Relaxed surfaces of AuSn (P63/mmc)

Miller indices refer to the conventional cell with roughly a = 4.3 Å, c = 5.5 Å. A slab's termination, or an adsorbate's site, needn't be the most stable one. Unless it was free, the lattice is the bulk crystal's, which may come from another functional.

A (10-12) slab (14 Au and 14 Sn atoms), relaxed in r2SCAN:
28
Lattice="4.3577 0 0 0 9.4 0 0 0 28.5261" pbc="T T F"
Sn 2.179 8.953 7.121
Au 0 1.262 7.492
Sn 2.179 3.301 7.735
Au 2.179 6.046 7.665
Sn 0 6.114 9.379
Au 0 3.26 9.628
Au 2.179 8.039 9.791
Sn 0 0.429 10.162
Sn 2.179 3.113 11.49
Au 0 4.928 12
Au 2.179 0.248 12.104
Sn 2.179 6.786 12.377
Sn 0 0.141 13.93
Au 2.179 1.979 14.263
Au 0 6.679 14.263
Sn 0 3.817 14.596
Sn 2.179 6.572 16.149
Au 2.179 3.71 16.422
Au 0 8.43 16.526
Sn 2.179 0.845 17.036
Sn 0 3.529 18.364
Au 2.179 5.318 18.735
Au 0 0.697 18.898
Sn 0 7.243 19.148
Sn 2.179 0.657 20.791
Au 2.179 7.312 20.861
Au 0 2.695 21.034
Sn 2.179 4.405 21.405

A (11-24) slab (18 Au and 18 Sn atoms), relaxed in r2SCAN:
36
Lattice="7.5478 0 0 0 10.361 0 0 0 23.7058" pbc="T T F"
Sn 6.392 2.332 7.118
Sn 1.156 7.512 7.118
Au 7.401 4.852 7.327
Au 0.147 10.033 7.327
Sn 2.609 0.653 8.214
Au 3.95 3.067 8.25
Sn 4.938 5.834 8.214
Au 3.598 8.248 8.25
Sn 1.372 3.947 9.406
Sn 6.176 9.127 9.406
Au 0.029 1.434 9.555
Au 7.519 6.614 9.555
Au 3.785 4.873 10.596
Au 3.763 10.053 10.596
Sn 5.058 2.244 10.707
Sn 2.49 7.425 10.707
Sn 1.323 0.439 11.853
Au 0 3.03 11.853
Sn 6.225 5.62 11.853
Au 0 8.21 11.853
Sn 2.49 3.815 12.999
Sn 5.058 8.996 12.999
Au 3.763 1.187 13.11
Au 3.785 6.367 13.11
Au 7.519 4.626 14.151
Au 0.029 9.806 14.151
Sn 6.176 2.113 14.3
Sn 1.372 7.293 14.3
Sn 2.609 0.226 15.492
Au 3.598 2.992 15.456
Sn 4.938 5.406 15.492
Au 3.95 8.173 15.456
Au 0.147 1.207 16.379
Au 7.401 6.388 16.379
Sn 1.156 3.728 16.588
Sn 6.392 8.908 16.588
